Relaxed structures from a DFT study of C on Ge's site at the 30° Shockley partial in Ge (Fd-3m)

They can include metastable forms and reference structures, such as a clean host or a free molecule. Learned potentials proposed many of the starting structures, and made any amorphous part.

The defect in the dipole's cell (CGe575, charge -2), relaxed in r2SCAN:
576
Lattice="21.4749 -19.7064 0.976 20.3655 19.7064 -0.8394 0 0 16.0607" pbc="T T T"
Ge 12.512 9.432 -0.342
Ge 28.777 10.235 -0.285
Ge 17.224 6.148 -0.166
Ge 26.5 6.955 -0.187
Ge 19.524 9.42 -0.154
Ge 26.473 9.405 -0.197
Ge 14.847 10.262 -0.229
Ge 14.864 12.741 -0.219
Ge 17.281 3.689 -0.095
Ge 24.253 3.681 -0.075
Ge 24.192 6.136 -0.133
Ge 19.547 6.961 -0.135
Ge 21.846 10.234 -0.148
Ge 21.851 12.694 -0.121
Ge 17.212 13.531 -0.136
Ge 24.168 13.511 -0.146
Ge 17.262 15.993 -0.067
Ge 24.203 15.969 -0.082
Ge 21.949 2.86 -0.049
Ge 19.608 16.813 -0.034
Ge 19.758 -0.415 0.088
Ge 15.202 0.404 0.073
Ge 22.06 0.404 0.065
Ge 12.937 -0.432 0.153
Ge 12.971 -2.905 0.285
Ge 26.9 -2.849 0.269
Ge 29.336 -6.932 0.424
Ge 10.748 -6.31 0.457
Ge 31.668 -6.072 0.528
Ge 10.742 -3.902 0.457
Ge 31.685 -3.575 0.467
Ge 8.412 -7.037 0.581
Ge 6.142 -2.899 0.698
Ge 34.044 -2.802 0.872
Ge 6.207 -0.411 0.869
Ge 3.953 0.429 0.964
Ge 41.271 -0.419 1.091
Ge 38.978 0.415 1.136
Ge 4.232 2.888 1.197
Ge 34.245 -0.347 1.298
Ge 6.601 3.689 1.278
Ge 6.648 6.158 1.365
Ge 34.554 3.762 1.494
Ge 34.575 6.198 1.537
Ge 8.996 6.947 1.577
Ge 11.347 10.279 1.639
Ge 32.246 2.996 1.724
Ge 13.712 6.141 1.745
Ge 29.96 6.995 1.674
Ge 29.943 9.435 1.697
Ge 9.6 -0.656 1.793
Ge 11.436 2.81 1.753
Ge 13.756 3.673 1.832
Ge 27.664 6.154 1.818
Ge 16.04 6.968 1.822
Ge 16.025 9.434 1.794
Ge 18.357 10.243 1.849
Ge 25.315 10.225 1.82
Ge 25.312 12.675 1.843
Ge 18.46 2.866 1.94
Ge 25.417 2.869 1.942
Ge 20.774 3.682 1.945
Ge 27.706 3.703 1.881
Ge 20.713 6.139 1.884
Ge 23.028 6.955 1.874
Ge 23.001 9.41 1.859
Ge 18.37 12.705 1.874
Ge 20.699 13.52 1.896
Ge 23.073 16.806 1.949
Ge 30.087 -0.379 2.041
Ge 25.566 0.414 2.03
Ge 20.748 15.979 1.965
Ge 16.292 -0.42 2.134
Ge 23.265 -0.412 2.068
Ge 11.75 0.382 2.133
Ge 18.591 0.41 2.092
Ge 18.761 -16.822 2.187
Ge 21.082 -15.989 2.167
Ge 21.132 -13.53 2.242
Ge 21.075 -3.688 2.21
Ge 16.424 -2.878 2.224
Ge 23.389 -2.867 2.215
Ge 16.517 -12.695 2.303
Ge 23.459 -12.708 2.26
Ge 16.522 -10.245 2.33
Ge 23.48 -10.245 2.293
Ge 18.833 -9.422 2.29
Ge 25.809 -9.428 2.342
Ge 18.815 -6.967 2.278
Ge 25.803 -6.963 2.323
Ge 14.173 -6.172 2.344
Ge 21.128 -6.145 2.267
Ge 14.131 -3.716 2.29
Ge 28.094 -3.669 2.321
Ge 28.131 -6.136 2.404
Ge 9.582 -3.014 2.431
Ge 30.414 -2.807 2.399
Ge 32.243 0.643 2.363
Ge 30.493 -10.271 2.508
Ge 11.895 -9.472 2.453
Ge 11.882 -7.031 2.478
Ge 32.844 -6.939 2.569
Ge 7.256 -6.223 2.608
Ge 7.276 -3.783 2.652
Ge 35.193 -6.151 2.771
Ge 35.24 -3.685 2.849
Ge 7.575 0.372 2.8
Ge 37.608 -2.888 2.937
Ge 2.837 -0.426 2.96
Ge 0.557 0.418 3.011
Ge 37.891 -0.429 3.153
Ge 35.631 0.4 3.22
Ge 7.799 2.822 3.269
Ge 35.695 2.882 3.441
Ge 10.175 6.083 3.622
Ge 33.427 7.007 3.566
Ge 10.171 3.585 3.684
Ge 31.107 3.879 3.704
Ge 31.09 6.284 3.7
Ge 12.51 6.943 3.724
Ge 12.514 9.429 3.677
Ge 28.788 10.233 3.733
Ge 26.505 6.968 3.832
Ge 26.476 9.418 3.82
Ge 14.853 10.244 3.793
Ge 14.875 12.712 3.815
Ge 14.952 2.856 3.885
Ge 28.873 2.892 3.883
Ge 17.273 3.686 3.926
Ge 24.252 3.685 3.944
Ge 17.216 6.15 3.854
Ge 24.199 6.14 3.882
Ge 19.542 6.961 3.883
Ge 19.521 9.421 3.864
Ge 21.844 10.237 3.87
Ge 21.854 12.697 3.896
Ge 17.214 13.522 3.888
Ge 24.176 13.514 3.869
Ge 24.22 15.974 3.932
Ge 28.919 0.421 4.032
Ge 21.95 2.864 3.966
Ge 17.27 15.982 3.968
Ge 19.609 16.809 3.991
Ge 19.799 -0.412 4.091
Ge 26.651 -0.406 4.096
Ge 15.08 0.402 4.123
Ge 22.097 0.409 4.071
Ge 22.221 -16.817 4.164
Ge 17.631 -15.984 4.219
Ge 24.56 -15.987 4.191
Ge 17.598 -3.696 4.233
Ge 24.568 -3.69 4.248
Ge 19.901 -2.868 4.206
Ge 12.771 -0.457 4.232
Ge 17.667 -13.527 4.289
Ge 24.618 -13.525 4.271
Ge 19.982 -12.704 4.261
Ge 26.958 -12.712 4.339
Ge 19.993 -10.245 4.294
Ge 15.366 -9.427 4.348
Ge 22.312 -9.425 4.298
Ge 15.346 -6.976 4.34
Ge 22.296 -6.966 4.285
Ge 17.652 -6.151 4.287
Ge 24.617 -6.15 4.314
Ge 12.974 -2.906 4.308
Ge 26.883 -2.856 4.291
Ge 13.066 -10.27 4.432
Ge 26.986 -10.241 4.365
Ge 29.337 -6.94 4.439
Ge 29.325 -9.424 4.487
Ge 10.701 -6.178 4.483
Ge 31.675 -6.082 4.537
Ge 10.685 -3.715 4.49
Ge 31.689 -3.588 4.474
Ge 8.407 -7.027 4.599
Ge 6.183 -2.932 4.708
Ge 6.393 -0.462 4.824
Ge 34.084 -2.847 4.857
Ge 4.087 0.404 4.939
Ge 32.326 0.635 4.928
Ge 41.256 -0.425 5.143
Ge 34.478 -0.415 5.206
Ge 38.985 0.416 5.207
Ge 4.251 2.875 5.204
Ge 6.613 3.678 5.275
Ge 6.654 6.15 5.371
Ge 34.59 3.768 5.475
Ge 34.589 6.205 5.546
Ge 32.294 2.985 5.609
Ge 9 6.942 5.588
Ge 29.953 7.016 5.746
Ge 29.942 9.449 5.738
Ge 11.344 10.28 5.654
Ge 11.404 2.793 5.783
Ge 13.7 6.129 5.767
Ge 27.662 6.153 5.836
Ge 16.031 6.962 5.847
Ge 16.02 9.432 5.823
Ge 25.314 10.223 5.84
Ge 13.738 3.655 5.853
Ge 27.713 3.699 5.89
Ge 20.717 6.14 5.899
Ge 23.031 6.954 5.89
Ge 23.001 9.408 5.875
Ge 18.355 10.239 5.869
Ge 18.371 12.702 5.898
Ge 25.306 12.672 5.867
Ge 20.7 13.521 5.914
Ge 30.287 -0.351 5.957
Ge 18.465 2.867 5.954
Ge 25.418 2.868 5.959
Ge 20.777 3.683 5.963
Ge 20.752 15.981 5.986
Ge 23.08 16.808 5.963
Ge 16.332 -0.42 6.103
Ge 23.232 -0.414 6.114
Ge 18.624 0.411 6.08
Ge 25.521 0.413 6.1
Ge 18.757 -16.817 6.209
Ge 21.079 -15.984 6.188
Ge 21.071 -3.689 6.228
Ge 16.431 -2.877 6.233
Ge 23.382 -2.87 6.235
Ge 21.133 -13.525 6.262
Ge 16.528 -12.688 6.313
Ge 23.458 -12.701 6.279
Ge 16.526 -10.239 6.345
Ge 23.482 -10.239 6.31
Ge 18.836 -9.42 6.308
Ge 18.813 -6.966 6.298
Ge 25.81 -6.954 6.338
Ge 21.125 -6.146 6.286
Ge 14.139 -3.717 6.313
Ge 28.112 -3.651 6.334
Ge 11.575 0.355 6.256
Ge 11.896 -9.467 6.444
Ge 25.812 -9.421 6.36
Ge 11.887 -7.031 6.442
Ge 14.18 -6.171 6.354
Ge 28.142 -6.124 6.416
Ge 30.447 -2.792 6.406
Ge 30.493 -10.276 6.524
Ge 32.836 -6.939 6.591
Ge 7.251 -6.236 6.638
Ge 9.549 -3.005 6.582
Ge 7.255 -3.796 6.705
Ge 35.187 -6.16 6.789
Ge 35.229 -3.7 6.876
Ge 2.883 -0.422 6.938
Ge 7.391 0.411 6.924
Ge 37.59 -2.885 6.956
Ge 0.592 0.414 7.013
Ge 37.809 -0.418 7.189
Ge 9.529 -0.651 7.256
Ge 35.54 0.438 7.256
Ge 7.763 2.846 7.303
Ge 35.666 2.904 7.463
Ge 10.165 6.089 7.643
Ge 33.429 7.005 7.578
Ge 10.153 3.593 7.707
Ge 31.18 3.694 7.705
Ge 31.138 6.15 7.698
Ge 12.504 6.947 7.742
Ge 12.511 9.433 7.694
Ge 26.475 9.405 7.837
Ge 28.783 10.227 7.766
Ge 14.846 10.261 7.82
Ge 14.861 12.74 7.85
Ge 14.966 2.854 7.898
Ge 28.889 2.886 7.885
Ge 17.28 3.69 7.94
Ge 17.223 6.15 7.869
Ge 24.195 6.135 7.901
Ge 19.547 6.962 7.899
Ge 26.502 6.956 7.852
Ge 19.523 9.421 7.881
Ge 21.845 10.235 7.887
Ge 21.849 12.694 7.915
Ge 17.208 13.532 7.906
Ge 24.166 13.512 7.889
Ge 29.109 0.44 7.998
Ge 21.951 2.86 7.984
Ge 24.255 3.681 7.962
Ge 17.257 15.994 7.99
Ge 24.202 15.97 7.954
Ge 19.603 16.814 8.009
Ge 19.763 -0.414 8.125
Ge 26.791 -0.397 8.073
Ge 15.202 0.404 8.105
Ge 22.067 0.405 8.11
Ge 22.226 -16.819 8.177
Ge 17.615 -15.986 8.238
Ge 24.566 -15.991 8.197
Ge 19.896 -2.87 8.226
Ge 12.937 -0.432 8.184
Ge 17.661 -13.528 8.307
Ge 24.621 -13.529 8.281
Ge 19.977 -12.705 8.279
Ge 26.962 -12.721 8.35
Ge 19.994 -10.246 8.31
Ge 22.314 -9.423 8.315
Ge 22.302 -6.963 8.299
Ge 17.642 -6.151 8.306
Ge 24.624 -6.143 8.328
Ge 17.593 -3.694 8.251
Ge 24.578 -3.682 8.26
Ge 12.971 -2.905 8.318
Ge 26.899 -2.852 8.303
Ge 13.05 -10.255 8.446
Ge 26.987 -10.248 8.379
Ge 15.36 -9.434 8.365
Ge 15.337 -6.983 8.36
Ge 29.323 -9.426 8.501
Ge 29.332 -6.941 8.455
Ge 10.749 -6.311 8.492
Ge 10.742 -3.902 8.49
Ge 31.68 -3.578 8.498
Ge 8.414 -7.043 8.622
Ge 31.663 -6.073 8.556
Ge 6.141 -2.899 8.732
Ge 34.06 -2.816 8.855
Ge 6.201 -0.412 8.906
Ge 3.945 0.427 9.004
Ge 34.261 -0.365 9.163
Ge 41.253 -0.419 9.153
Ge 38.954 0.407 9.23
Ge 4.229 2.887 9.231
Ge 6.599 3.689 9.31
Ge 6.646 6.158 9.398
Ge 34.539 3.746 9.512
Ge 34.577 6.182 9.559
Ge 8.995 6.948 9.61
Ge 32.27 2.876 9.727
Ge 29.986 6.947 9.741
Ge 29.956 9.399 9.744
Ge 11.344 10.286 9.67
Ge 9.6 -0.656 9.824
Ge 11.435 2.811 9.784
Ge 13.711 6.141 9.777
Ge 27.677 6.139 9.845
Ge 16.023 9.435 9.836
Ge 13.755 3.674 9.863
Ge 27.733 3.688 9.908
Ge 20.715 6.137 9.916
Ge 16.039 6.968 9.859
Ge 23.03 6.953 9.907
Ge 23.003 9.408 9.89
Ge 18.355 10.245 9.884
Ge 25.317 10.222 9.853
Ge 18.367 12.707 9.914
Ge 25.313 12.673 9.875
Ge 20.696 13.521 9.931
Ge 18.463 2.864 9.971
Ge 25.439 2.861 9.968
Ge 20.777 3.68 9.978
Ge 20.743 15.98 10.004
Ge 23.069 16.807 9.985
Ge 23.295 -0.411 10.11
Ge 30.217 -0.333 10.084
Ge 18.593 0.408 10.126
Ge 25.609 0.408 10.085
Ge 18.748 -16.825 10.222
Ge 21.072 -15.992 10.2
Ge 21.081 -3.687 10.243
Ge 16.292 -0.422 10.166
Ge 11.749 0.382 10.164
Ge 21.128 -13.533 10.277
Ge 16.516 -12.701 10.332
Ge 23.456 -12.71 10.293
Ge 23.479 -10.247 10.325
Ge 18.834 -9.424 10.321
Ge 18.817 -6.968 10.31
Ge 21.13 -6.145 10.3
Ge 14.131 -3.719 10.323
Ge 28.105 -3.663 10.348
Ge 16.424 -2.879 10.257
Ge 23.396 -2.867 10.25
Ge 16.523 -10.25 10.361
Ge 25.808 -9.428 10.374
Ge 25.804 -6.962 10.353
Ge 14.173 -6.175 10.378
Ge 28.13 -6.132 10.432
Ge 30.415 -2.782 10.426
Ge 30.491 -10.269 10.542
Ge 11.897 -9.478 10.491
Ge 11.883 -7.037 10.511
Ge 9.582 -3.014 10.463
Ge 32.437 0.564 10.471
Ge 32.835 -6.931 10.603
Ge 7.257 -6.225 10.643
Ge 7.277 -3.784 10.684
Ge 35.167 -6.097 10.822
Ge 7.577 0.374 10.83
Ge 35.187 -3.607 10.911
Ge 37.574 -2.86 10.977
Ge 2.825 -0.426 11.003
Ge 0.539 0.415 11.064
Ge 37.747 -0.395 11.233
Ge 35.409 0.389 11.29
Ge 7.799 2.824 11.299
Ge 35.657 2.859 11.467
Ge 33.421 6.973 11.596
Ge 10.171 3.587 11.715
Ge 10.175 6.085 11.653
Ge 12.511 9.434 11.707
Ge 31.185 3.701 11.778
Ge 31.123 6.145 11.754
Ge 12.509 6.947 11.755
Ge 26.481 9.407 11.849
Ge 28.794 10.221 11.765
Ge 14.845 10.263 11.827
Ge 14.858 12.74 11.849
Ge 14.952 2.855 11.915
Ge 28.899 2.869 11.909
Ge 17.217 6.144 11.884
Ge 24.205 6.134 11.911
Ge 19.542 6.959 11.913
Ge 26.514 6.955 11.86
Ge 19.523 9.419 11.893
Ge 21.845 10.235 11.9
Ge 21.856 12.695 11.925
Ge 17.203 13.534 11.921
Ge 24.177 13.513 11.899
Ge 21.961 2.861 11.995
Ge 17.274 3.682 11.956
Ge 24.267 3.678 11.97
Ge 17.246 15.997 11.997
Ge 24.222 15.973 11.961
Ge 19.59 16.812 12.023
Ge 19.805 -0.415 12.122
Ge 26.758 -0.393 12.144
Ge 22.106 0.405 12.101
Ge 29.063 0.421 12.104
Ge 22.211 -16.818 12.199
Ge 24.552 -15.988 12.223
Ge 19.901 -2.872 12.237
Ge 15.078 0.401 12.153
Ge 17.6 -16.001 12.251
Ge 17.652 -13.545 12.322
Ge 24.615 -13.526 12.303
Ge 19.969 -12.711 12.294
Ge 19.989 -10.251 12.326
Ge 22.31 -9.425 12.33
Ge 22.3 -6.965 12.317
Ge 17.649 -6.157 12.318
Ge 24.624 -6.143 12.346
Ge 17.598 -3.701 12.264
Ge 24.584 -3.683 12.281
Ge 12.973 -2.907 12.338
Ge 26.903 -2.845 12.322
Ge 12.77 -0.458 12.262
Ge 26.954 -12.713 12.371
Ge 26.983 -10.243 12.396
Ge 15.36 -9.442 12.38
Ge 15.344 -6.989 12.373
Ge 13.064 -10.298 12.464
Ge 29.318 -9.426 12.52
Ge 29.326 -6.944 12.469
Ge 10.701 -6.182 12.514
Ge 10.685 -3.717 12.52
Ge 31.645 -3.603 12.5
Ge 8.409 -7.035 12.63
Ge 31.652 -6.088 12.569
Ge 6.184 -2.929 12.736
Ge 33.947 -2.704 12.891
Ge 6.397 -0.46 12.851
Ge 4.095 0.406 12.967
Ge 41.206 -0.422 13.188
Ge 4.252 2.877 13.232
Ge 33.909 -0.185 13.288
Ge 38.916 0.415 13.255
Ge 6.614 3.68 13.305
Ge 6.656 6.152 13.401
Ge 34.516 3.656 13.521
Ge 34.539 6.119 13.578
Ge 9.001 6.946 13.619
Ge 32.275 2.618 13.744
Ge 11.345 10.287 13.685
Ge 11.404 2.793 13.812
Ge 13.7 6.129 13.795
Ge 29.968 6.98 13.759
Ge 16.021 9.429 13.843
Ge 29.948 9.422 13.762
C 32.279 0.681 13.925
Ge 13.738 3.656 13.882
Ge 27.727 3.685 13.914
Ge 20.718 6.138 13.926
Ge 27.669 6.139 13.865
Ge 16.031 6.96 13.872
Ge 23.032 6.952 13.915
Ge 23.002 9.406 13.902
Ge 18.355 10.24 13.896
Ge 25.315 10.219 13.865
Ge 18.371 12.703 13.919
Ge 25.308 12.669 13.894
Ge 20.701 13.52 13.94
Ge 18.468 2.864 13.982
Ge 25.429 2.863 13.989
Ge 20.78 3.681 13.988
Ge 20.752 15.98 14.006
Ge 23.081 16.808 13.988
Ge 16.33 -0.423 14.13
Ge 23.248 -0.417 14.14
Ge 30.558 -0.192 14.061
Ge 18.621 0.409 14.105
Ge 25.544 0.407 14.113
Ge 18.737 -16.82 14.242
Ge 21.064 -15.984 14.22
Ge 21.128 -13.524 14.293
Ge 16.486 -12.739 14.345
Ge 23.457 -12.696 14.31
Ge 23.487 -10.23 14.341
Ge 18.82 -9.44 14.338
Ge 18.806 -6.98 14.329
Ge 21.12 -6.154 14.316
Ge 14.137 -3.721 14.342
Ge 21.071 -3.694 14.258
Ge 16.428 -2.88 14.262
Ge 23.384 -2.873 14.263
Ge 11.577 0.356 14.286
Ge 16.506 -10.277 14.376
Ge 25.821 -9.404 14.391
Ge 25.829 -6.93 14.37
Ge 14.178 -6.176 14.383
Ge 28.166 -6.08 14.447
Ge 28.16 -3.588 14.366
Ge 30.51 -2.691 14.446
Ge 11.896 -9.48 14.471
Ge 11.887 -7.041 14.471
Ge 30.494 -10.272 14.554
Ge 32.831 -6.93 14.616
Ge 9.55 -3.004 14.611
Ge 7.25 -6.232 14.661
Ge 7.255 -3.793 14.731
Ge 35.164 -6.094 14.809
Ge 35.179 -3.603 14.878
Ge 37.563 -2.86 14.983
Ge 2.89 -0.423 14.958
Ge 0.601 0.417 15.024
Ge 7.397 0.412 14.951
Ge 37.676 -0.389 15.225
Ge 9.532 -0.65 15.285
Ge 35.337 0.449 15.283
Ge 7.765 2.847 15.332
Ge 35.651 2.893 15.516
Ge 33.419 6.988 15.606
Ge 10.155 3.593 15.737
Ge 31.161 3.666 15.715
Ge 10.167 6.089 15.672
Ge 31.131 6.13 15.73
Ge 12.505 6.947 15.771
Ge 14.966 2.854 15.926
Ge 28.869 2.889 15.942
Ge 29.099 0.443 15.992
Ge 26.785 -0.397 16.102
Ge 22.228 -16.817 16.201
Ge 24.567 -15.988 16.224
Ge 17.603 -15.991 16.278
Ge 17.651 -13.536 16.338
Ge 24.623 -13.526 16.309
Ge 19.969 -12.708 16.308
Ge 19.991 -10.249 16.34
Ge 22.311 -9.424 16.344
Ge 22.302 -6.964 16.329
Ge 17.639 -6.155 16.334
Ge 17.59 -3.697 16.28
Ge 24.58 -3.682 16.29
Ge 19.893 -2.872 16.253
Ge 26.964 -12.717 16.378
Ge 26.99 -10.243 16.407
Ge 15.355 -9.442 16.393
Ge 15.334 -6.989 16.388
Ge 24.625 -6.142 16.358
Ge 13.047 -10.268 16.475
Ge 29.325 -9.42 16.53
